Relaxed crystal structures

K2TeO4 (Fd-3m), relaxed in r2SCAN:
{"group": "Fd-3m", "origin": 2, "cell": {"a": 10}, "sites": [["Te", "8a", 0.125, 0.125, 0.125], ["K", "16d", 0.5, 0.5, 0.5], ["O", "32e", 0.2303, 0.2303, 0.2303]]}

KGaO2 (P41212), relaxed in r2SCAN:
{"group": "P4_12_12", "cell": {"a": 5.511, "c": 8.122}, "sites": [["Ga", "4a", 0.2926, 0.2926, 0], ["K", "4a", 0.7345, 0.7345, 0], ["O", "8b", 0.2422, 0.1163, 0.1892]]}
